Relaxed structures from a DFT study of the midpoint of the slip by 1/2[1-11] on (110) in a random bcc W0.25Ta0.75 alloy

They can include metastable forms and reference structures, such as a clean host or a free molecule. Learned potentials proposed many of the starting structures, and made any amorphous part.

The alloy (54 Ta and 18 W atoms), relaxed in r2SCAN with the slip held at 50% of its length:
72
Lattice="7.5407 -5.3321 0 1.8852 10.6641 0 -1.4139 0 14.0245" pbc="T T T"
Ta 7.153 -4.034 1.22
Ta 6.182 -1.371 1.252
Ta 3.235 -1.32 1.33
Ta 5.105 1.314 1.344
Ta 7.971 1.283 1.294
W 1.438 3.984 1.346
Ta 4.187 4.042 1.28
Ta 7.103 3.994 1.309
Ta 6.154 6.676 1.266
Ta 3.278 6.751 1.286
W 2.343 9.353 1.265
W 2.357 1.365 1.377
Ta 5.146 -2.655 3.598
W 1.425 -0.002 3.607
Ta 7.023 0.016 3.643
Ta 0.456 2.644 3.638
W 6.127 2.674 3.624
Ta 2.337 5.318 3.578
Ta 5.2 5.349 3.619
Ta 1.396 8.011 3.591
W 4.233 8.03 3.643
Ta 4.195 -0.019 3.665
Ta 3.329 2.654 3.653
Ta 8.068 5.373 3.652
W 7.103 -3.997 5.927
W 3.28 -1.318 5.903
W 2.325 1.303 5.915
Ta 8.011 1.296 5.941
Ta 5.177 1.373 5.921
Ta 1.436 3.969 5.918
Ta 4.237 4.03 5.915
Ta 7.047 3.963 5.92
Ta 3.301 6.673 5.873
Ta 6.169 6.7 5.945
Ta 2.372 9.375 5.896
Ta 6.106 -1.369 5.969
Ta 4.276 -0.056 8.217
Ta 1.43 0.024 8.24
W 7.06 0.031 8.233
Ta 3.324 2.633 8.2
Ta 5.19 5.299 8.241
Ta 8.021 5.359 8.215
Ta 1.408 8.012 8.209
Ta 4.286 8.017 8.179
W 5.177 -2.693 8.274
W 6.149 2.643 8.26
Ta 0.434 2.696 8.252
Ta 2.312 5.311 8.255
Ta 3.291 -1.346 10.528
Ta 6.154 -1.334 10.513
Ta 5.174 1.333 10.524
Ta 4.223 3.983 10.537
W 7.06 4 10.501
Ta 0.489 6.646 10.526
Ta 3.374 6.675 10.505
W 6.151 6.658 10.499
Ta 2.33 9.323 10.541
Ta -0.494 1.313 10.567
Ta 2.338 1.361 10.554
W 1.418 3.998 10.552
W 5.15 -2.732 12.792
Ta 6.233 2.662 12.83
Ta 5.24 5.33 12.832
W 7.987 5.292 12.796
Ta 2.371 5.373 12.824
W 1.437 8.036 12.838
Ta 1.326 0.041 12.917
Ta 4.236 -0.045 12.87
Ta 7.08 -0.025 12.894
Ta 0.413 2.686 12.908
Ta 3.348 2.67 12.9
Ta 4.226 8.015 12.866

The alloy (54 Ta and 18 W atoms), relaxed in r2SCAN with the slip held at 50% of its length:
72
Lattice="7.5407 -5.3321 0 1.8852 10.6641 0 0.4713 -1.333 14.0188" pbc="T T T"
Ta 7.523 -1.41 1.114
W 1.873 -1.338 1.144
Ta 0.954 1.235 1.11
W 3.769 1.424 1.139
W 2.83 3.936 1.123
Ta 8.524 3.991 1.132
Ta 5.663 4.055 1.132
Ta 5.64 -3.949 1.153
Ta 4.639 -1.222 1.179
Ta 6.6 1.335 1.159
Ta 1.892 6.575 1.158
Ta 4.712 6.743 1.204
Ta 7.056 -3.969 3.588
W 3.306 -1.411 3.633
Ta 6.096 -1.349 3.62
Ta 2.374 1.258 3.591
Ta 5.191 1.306 3.622
W 8.003 1.376 3.611
Ta 1.387 4.046 3.579
Ta 4.206 3.988 3.564
Ta 7.075 4.041 3.595
Ta 3.266 6.682 3.645
Ta 2.401 9.377 3.63
W 6.114 6.715 3.657
W 5.182 -2.654 5.928
W 1.444 0.008 5.934
W 4.233 -0.043 5.926
Ta 7.053 0.039 5.934
Ta 3.325 2.622 5.914
Ta 6.117 2.691 5.925
Ta 5.177 5.327 5.914
Ta 4.248 8.039 5.925
Ta 8.003 -2.689 5.972
Ta 8.928 2.652 5.951
Ta 2.345 5.294 5.955
Ta 8.049 5.38 5.964
Ta 6.168 -1.396 8.214
Ta 3.321 -1.313 8.23
Ta 5.216 1.299 8.196
Ta 2.322 1.357 8.24
W 1.404 4.031 8.225
Ta 7.07 3.968 8.237
Ta 3.286 6.683 8.215
Ta 6.169 6.681 8.185
Ta 2.36 9.368 8.223
W 7.066 -4.025 8.273
W 8.03 1.316 8.255
Ta 4.196 3.977 8.25
Ta 8.039 -2.673 10.525
Ta 7.067 0.004 10.524
W 8.945 2.684 10.533
Ta 5.252 5.341 10.534
W 8.038 5.327 10.537
Ta 5.171 -2.691 10.552
Ta 1.388 -0.036 10.579
Ta 4.223 0.025 10.554
W 3.309 2.671 10.552
Ta 6.111 2.655 10.552
Ta 2.377 5.332 10.552
Ta 4.209 7.973 10.561
W 7.068 -4.041 12.818
Ta 6.139 -1.377 12.848
Ta 8.06 1.33 12.818
Ta 2.339 1.37 12.821
Ta 1.4 4.002 12.845
Ta 4.229 4.018 12.839
Ta 7.105 4.012 12.826
W 2.35 9.309 12.819
Ta 3.269 -1.321 12.87
Ta 5.198 1.315 12.87
W 3.31 6.684 12.857
Ta 6.121 6.671 12.856

The alloy (54 Ta and 18 W atoms), relaxed in r2SCAN with the slip held at 50% of its length:
72
Lattice="7.5407 -5.3321 0 1.8852 10.6641 0 -0.4713 1.333 14.0184" pbc="T T T"
Ta 7.551 -1.351 1.118
Ta 0.97 1.284 1.118
W 2.828 3.966 1.141
Ta 5.627 4.032 1.122
Ta 8.502 4.019 1.123
Ta 1.887 6.636 1.092
Ta 7.558 6.698 1.107
W 3.758 9.324 1.125
Ta 4.675 -1.313 1.152
W 3.755 1.345 1.168
Ta 6.563 1.348 1.156
Ta 4.717 6.713 1.152
W 2.848 -0.071 3.423
W 7.532 2.712 3.446
Ta 3.733 5.313 3.412
Ta 2.822 8.014 3.393
Ta 6.6 -2.657 3.487
Ta 5.612 0 3.511
Ta 1.893 2.635 3.502
Ta 4.707 2.651 3.464
Ta 6.605 5.349 3.454
Ta 0.891 5.41 3.485
W 5.652 8.021 3.458
Ta 1.924 10.679 3.469
Ta 5.19 -2.58 5.938
Ta 1.427 0.069 5.9
W 4.216 0.081 5.913
W 0.479 2.663 5.948
Ta 6.137 2.672 5.924
Ta 2.374 5.231 5.901
Ta 8.001 5.317 5.946
Ta 5.181 5.355 5.887
Ta 1.41 7.932 5.89
Ta 4.242 8.03 5.875
Ta 7.059 -0.065 6.001
W 3.308 2.626 5.953
Ta 7.067 -3.974 8.248
Ta 3.319 -1.317 8.202
Ta 5.225 1.275 8.238
W 8.01 1.358 8.24
Ta 4.282 3.973 8.216
Ta 6.126 6.642 8.243
Ta 2.346 9.341 8.223
W 6.118 -1.36 8.289
Ta 2.365 1.351 8.26
Ta 1.389 4.029 8.284
W 7.098 3.977 8.257
Ta 3.261 6.648 8.253
W 5.207 -2.673 10.528
Ta 4.231 -0.026 10.546
Ta 7.102 -0.007 10.527
Ta 6.127 2.671 10.52
Ta 5.168 5.321 10.547
W 7.999 5.35 10.525
Ta 1.434 7.995 10.549
Ta 4.302 8.007 10.522
Ta 1.377 -0.02 10.563
Ta 0.445 2.632 10.588
Ta 3.285 2.691 10.556
W 2.371 5.335 10.552
W 7.06 -4.013 12.837
W 6.13 -1.369 12.834
Ta 7.11 4.005 12.822
Ta 6.159 6.674 12.831
Ta 3.304 -1.337 12.853
Ta 2.336 1.34 12.915
Ta 5.203 1.285 12.857
Ta 7.99 1.343 12.855
Ta 1.404 4.042 12.861
Ta 4.254 3.965 12.893
Ta 3.277 6.672 12.856
W 2.362 9.366 12.868

The alloy (54 Ta and 18 W atoms), relaxed in r2SCAN with the slip held at 50% of its length:
72
Lattice="7.5407 -5.3321 0 1.8852 10.6641 0 1.4139 0 14.02" pbc="T T T"
Ta 7.552 -1.349 1.114
Ta 0.964 1.283 1.109
Ta 5.628 4.034 1.138
Ta 1.896 6.632 1.114
Ta 7.56 6.681 1.115
Ta 4.656 -1.32 1.163
W 3.742 1.359 1.172
Ta 6.569 1.355 1.178
W 2.828 3.975 1.153
Ta 8.512 4.002 1.161
Ta 4.725 6.722 1.19
W 3.757 9.326 1.152
Ta 6.563 -2.665 3.422
W 2.833 -0.001 3.402
Ta 1.879 2.67 3.437
Ta 4.733 2.655 3.447
Ta 3.744 5.307 3.431
Ta 6.613 5.337 3.447
Ta 2.82 8.006 3.434
Ta 5.607 -0.011 3.456
Ta 8.44 0.039 3.463
W 7.537 2.677 3.453
Ta 9.481 5.361 3.48
W 5.651 8.018 3.463
W 4.688 -1.333 5.706
W 3.711 1.326 5.722
Ta 4.756 6.687 5.74
Ta 3.828 9.39 5.739
Ta 7.475 -1.385 5.78
Ta 6.506 1.31 5.753
W 1.005 1.36 5.778
Ta 2.815 4.013 5.8
Ta 5.658 4.014 5.801
Ta 8.512 3.958 5.797
Ta 1.868 6.654 5.848
Ta 7.628 6.669 5.769
W 8.008 -2.707 8.248
Ta 5.204 -2.647 8.171
Ta 1.376 0.023 8.236
Ta 4.264 0.014 8.156
Ta 7.174 -0.037 8.225
Ta 3.274 2.671 8.239
Ta 6.214 2.655 8.223
Ta 4.199 8.021 8.199
W 8.99 2.659 8.311
W 2.361 5.35 8.278
Ta 5.105 5.313 8.261
Ta 7.98 5.297 8.256
Ta 6.119 -1.353 10.548
Ta 8.982 -1.346 10.55
Ta 6.197 6.674 10.545
W 7.091 -4.003 10.554
Ta 3.27 -1.349 10.559
Ta 2.328 1.303 10.575
Ta 5.157 1.347 10.553
Ta 8.003 1.327 10.555
W 4.248 3.997 10.573
Ta 7.051 3.989 10.575
W 9.893 4.019 10.558
Ta 3.331 6.673 10.588
W 8.01 -2.704 12.823
W 1.408 -0.018 12.831
Ta 7.077 -0.047 12.847
Ta 3.289 2.707 12.841
Ta 9 2.67 12.837
Ta 8.052 5.34 12.836
Ta 5.187 -2.667 12.854
Ta 4.214 0.005 12.9
Ta 6.133 2.632 12.888
Ta 2.339 5.345 12.852
Ta 5.166 5.343 12.862
W 4.256 8.032 12.878

The alloy (54 Ta and 18 W atoms), relaxed in r2SCAN with the slip held at 50% of its length:
72
Lattice="7.5407 -5.3321 0 1.8852 10.6641 0 -1.4139 0 14.022" pbc="T T T"
Ta 5.673 -3.975 1.126
Ta 7.55 -1.355 1.108
Ta 0.963 1.282 1.122
W 2.83 3.971 1.141
Ta 5.626 4.031 1.132
Ta 1.897 6.634 1.102
W 1.876 -1.336 1.156
Ta 4.657 -1.313 1.17
Ta 6.563 1.348 1.166
W 3.746 1.355 1.172
Ta 8.513 4.007 1.166
Ta 4.726 6.723 1.181
Ta 6.557 -2.659 3.445
W 2.84 -0.002 3.437
Ta 3.742 5.308 3.423
Ta 2.823 8.012 3.437
W 3.767 -2.635 3.497
Ta 0.053 0.041 3.508
Ta 5.613 -0.023 3.487
Ta 4.731 2.642 3.467
Ta 1.87 2.656 3.455
W 7.544 2.678 3.455
Ta 6.609 5.346 3.469
Ta 0.899 5.364 3.459
Ta 1.911 -1.293 5.745
W 4.69 -1.325 5.733
W 3.748 1.305 5.731
Ta 6.589 1.365 5.733
Ta 2.842 3.975 5.74
Ta 4.713 6.674 5.73
Ta 5.687 -3.978 5.805
Ta 7.51 -1.361 5.786
W 0.982 1.335 5.758
Ta 5.648 4.027 5.767
Ta 8.47 3.97 5.759
Ta 1.889 6.64 5.767
Ta 5.719 -0.039 8.048
Ta 4.744 2.644 8.046
Ta 3.846 -2.67 8.082
W 6.593 -2.695 8.095
Ta 0.041 0.032 8.054
Ta 2.887 0.043 8.079
W 7.559 2.648 8.096
Ta 1.814 2.699 8.064
Ta 3.669 5.306 8.076
Ta 6.59 5.274 8.147
W 0.913 5.357 8.076
Ta 2.805 8.014 8.094
Ta 6.197 -1.352 10.545
Ta 3.291 -1.335 10.533
Ta 5.159 1.291 10.506
Ta 2.292 1.359 10.547
W 1.45 4.045 10.527
Ta 4.256 3.983 10.529
Ta 0.524 6.684 10.548
Ta 3.421 6.689 10.535
Ta -0.555 1.299 10.551
W 7.042 3.979 10.576
W 6.157 6.658 10.593
Ta 2.273 9.307 10.567
Ta 7.059 0.01 12.846
Ta 6.157 2.658 12.846
W 5.192 -2.694 12.856
Ta 1.38 0.009 12.921
Ta 4.251 -0.046 12.862
Ta 3.303 2.632 12.894
Ta 0.463 2.705 12.865
Ta 2.347 5.345 12.873
Ta 5.222 5.332 12.866
W 8.006 5.319 12.868
W 1.422 8.032 12.897
Ta 4.249 8.001 12.867

The alloy (54 Ta and 18 W atoms), relaxed in r2SCAN with the slip held at 50% of its length:
72
Lattice="7.5407 -5.3321 0 1.8852 10.6641 0 0.4713 -1.333 14.0224" pbc="T T T"
Ta 5.67 -3.985 1.133
Ta 7.56 -1.348 1.128
Ta 5.624 4.033 1.141
Ta 1.889 6.633 1.124
W 1.876 -1.329 1.178
Ta 4.672 -1.317 1.185
Ta 0.968 1.279 1.156
Ta 6.563 1.346 1.18
W 3.754 1.351 1.191
W 2.833 3.977 1.152
Ta 8.495 3.999 1.189
Ta 4.717 6.735 1.185
Ta 6.566 -2.657 3.442
W 2.844 -0.006 3.439
Ta 3.735 5.306 3.409
Ta 2.818 8.012 3.438
Ta 7.586 -5.293 3.511
W 3.765 -2.626 3.492
Ta 5.625 -0.02 3.486
Ta 8.442 0.026 3.463
Ta 4.732 2.643 3.461
Ta 1.878 2.653 3.463
W 7.539 2.675 3.451
Ta 6.601 5.352 3.458
Ta 4.713 6.671 5.738
Ta 5.696 -3.954 5.809
Ta 7.525 -1.365 5.811
Ta 1.9 -1.289 5.763
W 4.698 -1.316 5.752
W 0.98 1.336 5.777
W 3.747 1.293 5.756
Ta 6.586 1.372 5.761
Ta 2.853 3.969 5.759
Ta 5.641 4.024 5.765
Ta 8.456 3.963 5.781
Ta 1.885 6.63 5.798
Ta 3.805 -2.653 8.033
Ta 5.69 -0.066 8.049
Ta 4.736 2.622 8.025
Ta 7.548 -5.295 8.058
W 6.591 -2.682 8.099
Ta 2.847 0.01 8.084
W 8.476 0.041 8.057
W 7.557 2.649 8.081
Ta 1.85 2.684 8.067
Ta 3.74 5.32 8.085
Ta 6.597 5.303 8.072
Ta 2.824 8.016 8.06
Ta 7.567 -1.314 10.311
W 5.682 -4.051 10.374
Ta 4.704 -1.375 10.438
Ta 1.84 -1.336 10.428
Ta 0.898 1.345 10.433
Ta 6.611 1.34 10.381
Ta 3.745 1.373 10.411
W 2.843 3.997 10.372
Ta 5.654 3.976 10.379
W 8.474 4.021 10.367
Ta 1.926 6.646 10.406
Ta 4.758 6.656 10.413
Ta 6.153 -1.435 12.84
Ta 1.427 3.998 12.786
Ta 7.091 3.972 12.824
Ta 6.145 6.674 12.844
W 2.337 9.329 12.849
W 7.065 -4.091 12.859
Ta 3.282 -1.312 12.931
Ta 2.334 1.349 12.895
Ta 5.186 1.306 12.866
Ta 8.038 1.316 12.86
Ta 4.221 4.088 12.854
W 3.312 6.774 12.894

The alloy (54 Ta and 18 W atoms), relaxed in r2SCAN with the slip held at 50% of its length:
72
Lattice="7.5404 -5.3319 0 1.8851 10.6638 0 -1.4138 0 14.0241" pbc="T T T"
Ta 7.004 -4.04 1.243
Ta 3.311 -1.253 1.221
Ta 6.204 -1.319 1.294
Ta 8.123 1.289 1.264
Ta 2.31 1.354 1.271
Ta 5.21 1.38 1.33
W 1.476 3.975 1.262
W 4.177 4.01 1.335
Ta 6.985 3.952 1.318
W 3.335 6.672 1.346
Ta 6.063 6.678 1.322
Ta 2.34 9.306 1.347
W 5.183 -2.653 3.6
W 1.411 0.008 3.641
Ta 4.214 -0.04 3.606
Ta 7.063 0.046 3.628
Ta 0.444 2.646 3.602
Ta 3.331 2.653 3.642
W 6.128 2.667 3.642
Ta 2.352 5.334 3.605
Ta 5.189 5.293 3.629
Ta 8.04 5.392 3.639
Ta 4.261 8.025 3.592
Ta 1.372 8.015 3.663
W 7.098 -4.028 5.944
Ta 6.125 -1.401 5.879
Ta 3.261 -1.291 5.948
W 2.313 1.319 5.902
Ta 5.145 1.322 5.925
Ta 1.439 3.966 5.91
Ta 7.099 4.003 5.931
Ta 3.293 6.718 5.914
Ta 6.167 6.701 5.877
W 2.361 9.381 5.911
Ta 8.006 1.304 5.953
Ta 4.255 4.038 5.952
W 1.399 -0.014 8.22
W 4.207 -0.009 8.228
Ta 7.022 -0.024 8.236
Ta 0.474 2.627 8.206
Ta 3.301 2.623 8.211
W 8.042 5.335 8.221
Ta 1.425 8.048 8.235
Ta 4.219 8.018 8.223
Ta 5.17 -2.679 8.262
Ta 6.147 2.687 8.271
Ta 2.359 5.339 8.255
Ta 5.243 5.374 8.256
Ta 3.293 -1.353 10.499
Ta -0.492 1.307 10.509
Ta 2.336 1.318 10.518
Ta 5.143 1.301 10.489
Ta 4.275 3.986 10.532
W 7.11 4.02 10.52
W 6.146 6.636 10.543
Ta 0.447 6.677 10.547
W 2.348 9.344 10.524
Ta 6.135 -1.328 10.552
Ta 1.417 3.987 10.553
Ta 3.324 6.698 10.552
Ta 5.225 -2.692 12.818
W 7.035 -0.059 12.837
W 1.412 0.037 12.788
Ta 6.14 2.625 12.835
W 0.452 2.66 12.829
Ta 8.09 5.286 12.849
Ta 4.212 0.009 12.87
Ta 3.235 2.698 12.896
Ta 2.3 5.346 12.917
Ta 5.224 5.34 12.866
Ta 1.447 7.98 12.881
Ta 4.263 8.038 12.86

The alloy (54 Ta and 18 W atoms), relaxed in r2SCAN with the slip held at 50% of its length:
72
Lattice="7.5404 -5.3319 0 1.8851 10.6638 0 0.4713 -1.333 14.0163" pbc="T T T"
Ta 7.554 -1.29 1.11
W 2.826 3.961 1.08
Ta 8.477 3.972 1.145
W 5.631 4.069 1.097
Ta 1.903 6.566 1.129
W 4.724 6.592 1.143
Ta 5.653 -3.981 1.155
Ta 1.924 -1.421 1.184
Ta 4.713 -1.272 1.219
Ta 0.916 1.312 1.159
Ta 3.744 1.392 1.154
Ta 6.59 1.439 1.184
Ta 4.244 3.994 3.537
W 7.053 -3.995 3.609
Ta 6.138 -1.417 3.624
Ta 2.342 1.286 3.635
W 8.019 1.337 3.609
Ta 1.44 4.047 3.555
Ta 7.049 3.954 3.568
Ta 3.278 6.741 3.615
Ta 6.101 6.724 3.588
Ta 2.362 9.438 3.639
W 3.299 -1.312 3.692
Ta 5.206 1.255 3.655
Ta 8.024 -2.721 5.907
W 4.212 -0.018 5.941
Ta 3.329 2.642 5.918
Ta 6.148 2.692 5.945
Ta 8.981 2.678 5.946
Ta 2.346 5.322 5.941
Ta 5.168 5.38 5.906
Ta 8.035 5.354 5.905
W 4.231 8.05 5.933
Ta 5.153 -2.631 5.972
W 1.432 -0.026 5.978
Ta 7.042 -0.02 5.951
W 3.285 -1.348 8.236
W 6.102 -1.346 8.234
Ta 2.358 1.292 8.216
Ta 5.19 1.284 8.201
Ta 1.373 3.975 8.225
Ta 4.244 4.004 8.222
Ta 7.12 4.042 8.243
Ta 3.306 6.718 8.226
Ta 6.104 6.69 8.222
W 2.381 9.338 8.233
Ta 7.055 -4.009 8.272
Ta 8.031 1.352 8.257
Ta 5.179 -2.692 10.532
Ta 1.398 -0.021 10.548
Ta 4.217 -0.036 10.547
Ta 7.03 -0.034 10.499
Ta 6.15 2.656 10.525
W 8.989 2.702 10.524
Ta 5.213 5.378 10.547
Ta 8.027 -2.652 10.588
Ta 3.299 2.633 10.554
Ta 2.339 5.332 10.555
W 8.025 5.311 10.559
W 4.239 8.019 10.551
Ta 7.084 -4.033 12.83
W 3.284 -1.326 12.828
Ta 5.169 1.348 12.834
Ta 8.033 1.307 12.801
W 1.411 3.974 12.831
Ta 4.222 4.013 12.842
Ta 7.079 4.007 12.825
Ta 3.321 6.667 12.82
Ta 2.378 9.283 12.84
Ta 6.115 -1.325 12.854
W 2.36 1.316 12.852
Ta 6.119 6.703 12.892

The alloy (54 Ta and 18 W atoms), relaxed in r2SCAN with the slip held at 50% of its length:
72
Lattice="7.5404 -5.3319 0 1.8851 10.6638 0 -0.4713 1.333 14.0184" pbc="T T T"
Ta 4.739 -1.322 1.127
Ta 7.565 -1.312 1.134
Ta 0.932 1.349 1.112
Ta 3.741 1.319 1.142
W 2.838 3.964 1.126
W 5.616 4.019 1.121
Ta 1.916 6.618 1.09
W 4.728 6.637 1.134
Ta 3.787 9.331 1.128
Ta 6.583 1.385 1.156
Ta 8.447 3.994 1.152
Ta 7.532 6.686 1.157
Ta 3.765 5.338 3.402
Ta 2.784 8.012 3.436
Ta 5.651 7.985 3.415
W 6.625 -2.65 3.481
Ta 5.616 -0.06 3.471
W 2.813 -0.012 3.474
Ta 1.885 2.684 3.481
Ta 4.722 2.659 3.469
W 7.528 2.671 3.454
Ta 6.627 5.253 3.453
Ta 0.921 5.432 3.459
Ta 1.937 10.738 3.477
Ta 5.213 -2.639 5.888
Ta 7.065 -0.126 5.914
W 1.424 0.075 5.943
Ta 4.198 0.097 5.938
Ta 6.11 2.631 5.946
W 3.278 2.679 5.949
Ta 2.372 5.252 5.894
Ta 5.206 5.393 5.891
Ta 1.387 7.958 5.902
Ta 4.224 8.116 5.883
W 0.489 2.586 5.96
Ta 8.056 5.343 5.958
Ta 3.271 -1.301 8.231
Ta 7.976 1.306 8.239
Ta 1.426 3.953 8.243
Ta 4.251 3.968 8.214
Ta 3.301 6.672 8.236
Ta 2.359 9.371 8.246
W 7.094 -3.998 8.258
Ta 6.118 -1.349 8.279
W 2.346 1.32 8.27
W 5.154 1.324 8.252
Ta 7.085 4.018 8.262
Ta 6.168 6.708 8.256
Ta 4.239 -0.028 10.533
Ta 6.094 2.63 10.49
Ta 5.204 5.323 10.527
W 8.041 5.368 10.52
Ta 4.264 8.038 10.547
W 5.191 -2.69 10.554
W 1.408 0.02 10.556
Ta 7.093 0.013 10.577
Ta 0.452 2.646 10.555
Ta 3.277 2.637 10.551
Ta 2.363 5.307 10.555
Ta 1.397 7.996 10.556
Ta 6.14 -1.366 12.838
W 2.34 1.347 12.837
Ta 7.091 3.971 12.806
Ta 2.367 9.348 12.824
Ta 7.079 -4.035 12.854
Ta 3.283 -1.314 12.908
Ta 5.187 1.336 12.858
W 8.01 1.303 12.851
W 1.426 4.001 12.883
Ta 4.24 4.012 12.872
Ta 3.274 6.675 12.883
Ta 6.136 6.658 12.858

The alloy (54 Ta and 18 W atoms), relaxed in r2SCAN with the slip held at 50% of its length:
72
Lattice="7.5404 -5.3319 0 1.8851 10.6638 0 1.4138 0 14.0232" pbc="T T T"
Ta 4.731 -1.309 1.131
Ta 7.56 -1.322 1.148
Ta 0.94 1.332 1.09
W 2.839 3.973 1.135
W 5.614 4.026 1.135
Ta 1.921 6.617 1.115
Ta 3.791 9.326 1.15
Ta 3.732 1.327 1.153
Ta 6.59 1.393 1.182
Ta 8.444 3.974 1.173
W 4.725 6.644 1.158
Ta 7.535 6.687 1.175
W 6.606 -2.657 3.439
Ta 5.614 -0.04 3.449
Ta 1.869 2.666 3.41
Ta 4.755 2.675 3.444
Ta 3.766 5.346 3.417
Ta 6.612 5.277 3.432
Ta 9.465 5.385 3.439
Ta 5.667 8.008 3.41
W 2.819 0.01 3.456
Ta 8.465 0.045 3.459
W 7.539 2.658 3.462
Ta 2.779 8.011 3.475
W 3.707 1.315 5.741
Ta 7.632 6.718 5.739
W 3.736 9.363 5.738
Ta 7.527 -1.375 5.77
Ta 4.61 -1.289 5.806
W 1.014 1.316 5.781
Ta 6.523 1.302 5.775
Ta 2.864 3.967 5.753
Ta 5.692 4.03 5.804
Ta 8.539 4.001 5.758
Ta 1.872 6.627 5.81
Ta 4.732 6.721 5.758
Ta 7.994 -2.718 8.248
Ta 5.154 -2.639 8.218
W 1.486 -0.002 8.217
W 6.988 -0.037 8.223
Ta 3.326 2.624 8.21
Ta 6.165 2.669 8.245
Ta 2.255 5.275 8.237
Ta 5.162 5.357 8.236
Ta 8.083 5.371 8.234
Ta 4.242 8.059 8.233
W 4.248 0.015 8.272
Ta 8.986 2.686 8.261
Ta 7.976 1.315 10.525
W 9.936 4.027 10.538
W 7.08 -4.024 10.564
Ta 6.12 -1.368 10.559
W 3.303 -1.321 10.578
Ta 8.955 -1.323 10.579
Ta 2.336 1.321 10.562
Ta 5.172 1.309 10.564
Ta 4.24 3.974 10.567
Ta 7.101 3.993 10.555
Ta 3.272 6.665 10.58
Ta 6.153 6.696 10.564
Ta 8.024 -2.704 12.828
Ta 1.428 -0.046 12.845
W 4.224 0.013 12.825
Ta 8.982 2.634 12.817
Ta 4.259 8.009 12.834
Ta 5.171 -2.647 12.909
Ta 7.071 0.007 12.858
W 3.306 2.674 12.873
Ta 6.118 2.684 12.875
W 2.354 5.305 12.851
Ta 5.154 5.348 12.887
Ta 8.022 5.326 12.858

The alloy (54 Ta and 18 W atoms), relaxed in r2SCAN with the slip held at 50% of its length:
72
Lattice="7.5404 -5.3319 0 1.8851 10.6638 0 -1.4138 0 14.0229" pbc="T T T"
Ta 4.733 -1.305 1.114
Ta 7.564 -1.319 1.138
Ta 0.941 1.338 1.096
Ta 3.734 1.326 1.147
W 2.841 3.968 1.136
W 5.613 4.019 1.139
Ta 1.92 6.613 1.117
Ta 5.646 -3.974 1.173
Ta 1.908 -1.33 1.151
Ta 6.586 1.385 1.176
Ta 8.443 3.973 1.185
W 4.725 6.646 1.155
Ta 3.779 -2.658 3.418
W 6.596 -2.659 3.446
Ta 5.619 -0.047 3.45
Ta 1.865 2.662 3.43
Ta 3.762 5.345 3.43
W 2.826 0.007 3.479
Ta 0.042 0.063 3.475
Ta 4.751 2.67 3.465
W 7.544 2.663 3.48
Ta 6.603 5.272 3.452
Ta 0.928 5.388 3.469
Ta 2.789 8.015 3.493
Ta 5.698 -3.978 5.727
Ta 7.535 -1.384 5.717
W 1.897 -1.301 5.736
W 3.725 1.33 5.723
Ta 2.849 3.982 5.746
Ta 4.67 -1.305 5.773
W 0.976 1.308 5.765
Ta 6.559 1.339 5.756
Ta 5.672 4.039 5.792
Ta 8.522 3.992 5.77
Ta 1.873 6.64 5.804
Ta 4.702 6.708 5.756
W 2.844 -0.012 8.015
Ta 1.885 2.646 8.047
Ta 4.696 2.638 8.027
Ta 3.777 -2.686 8.104
Ta 6.609 -2.672 8.072
W 0.123 0.026 8.08
W 5.558 -0.027 8.057
Ta 7.53 2.692 8.146
Ta 0.816 5.31 8.107
Ta 3.746 5.338 8.101
Ta 6.707 5.354 8.141
Ta 2.832 8.052 8.094
Ta 3.228 -1.36 10.517
Ta 6.129 -1.31 10.534
Ta -0.514 1.327 10.544
Ta 2.33 1.282 10.51
Ta 5.177 1.303 10.486
Ta 1.45 3.974 10.549
Ta 4.322 3.993 10.53
W 7.107 4.017 10.599
Ta 0.483 6.662 10.6
Ta 3.356 6.702 10.562
W 6.143 6.655 10.573
W 2.275 9.349 10.563
Ta 5.205 -2.685 12.844
W 1.392 0.025 12.844
Ta 4.239 0.005 12.847
Ta 6.148 2.62 12.846
W 7.077 -0.034 12.863
W 0.485 2.671 12.885
Ta 3.288 2.674 12.876
Ta 2.335 5.342 12.907
Ta 5.189 5.312 12.894
Ta 8.021 5.307 12.881
Ta 1.428 8.014 12.861
Ta 4.226 8.018 12.913

The alloy (54 Ta and 18 W atoms), relaxed in r2SCAN with the slip held at 50% of its length:
72
Lattice="7.5404 -5.3319 0 1.8851 10.6638 0 0.4713 -1.333 14.021" pbc="T T T"
Ta 4.719 -1.305 1.132
Ta 0.933 1.323 1.109
Ta 1.932 6.612 1.141
Ta 5.643 -3.974 1.164
Ta 1.897 -1.331 1.16
Ta 7.558 -1.338 1.182
Ta 3.733 1.336 1.184
Ta 6.59 1.386 1.204
W 2.848 3.969 1.173
W 5.621 4.03 1.154
Ta 8.452 3.976 1.173
W 4.729 6.657 1.158
W 6.596 -2.66 3.44
Ta 3.769 -2.648 3.409
Ta 1.874 2.65 3.443
Ta 3.764 5.344 3.427
Ta 6.602 5.275 3.426
Ta 7.576 -5.265 3.465
Ta 5.622 -0.051 3.462
W 2.822 0.006 3.487
Ta 8.474 0.051 3.474
Ta 4.756 2.667 3.483
W 7.547 2.666 3.473
Ta 2.784 8.021 3.487
Ta 5.691 -3.963 5.718
Ta 7.548 -1.397 5.74
W 1.887 -1.28 5.755
Ta 4.684 -1.29 5.801
W 0.973 1.304 5.796
W 3.733 1.318 5.766
Ta 6.561 1.316 5.788
Ta 2.851 3.966 5.772
Ta 5.665 4.032 5.803
Ta 8.506 4.008 5.768
Ta 1.874 6.641 5.808
Ta 4.704 6.715 5.753
W 7.57 -5.311 8.038
Ta 6.596 -2.67 8.091
Ta 3.756 -2.65 8.053
W 2.83 -0.012 8.057
W 5.629 -0.018 8.081
Ta 8.434 -0.017 8.081
Ta 1.895 2.63 8.071
Ta 4.718 2.608 8.063
Ta 7.542 2.687 8.09
Ta 3.767 5.327 8.077
Ta 6.64 5.362 8.067
Ta 2.827 8.061 8.051
W 1.906 -1.319 10.344
W 8.511 4.077 10.334
W 5.674 -4.067 10.391
Ta 4.714 -1.415 10.391
Ta 0.952 1.259 10.39
Ta 3.745 1.293 10.431
Ta 6.572 1.293 10.384
Ta 2.803 4.037 10.444
Ta 5.652 3.986 10.4
Ta 4.722 6.716 10.376
Ta 1.869 6.785 10.374
Ta 7.56 -1.38 10.457
Ta 7.055 -4.008 12.834
W 3.269 -1.227 12.815
Ta 8.043 1.201 12.843
Ta 7.111 3.959 12.83
Ta 3.305 6.637 12.826
Ta 2.387 9.297 12.79
Ta 6.106 -1.3 12.884
W 2.351 1.346 12.902
Ta 5.186 1.383 12.896
W 1.407 3.901 12.894
Ta 4.239 4.011 12.912
Ta 6.115 6.736 12.852
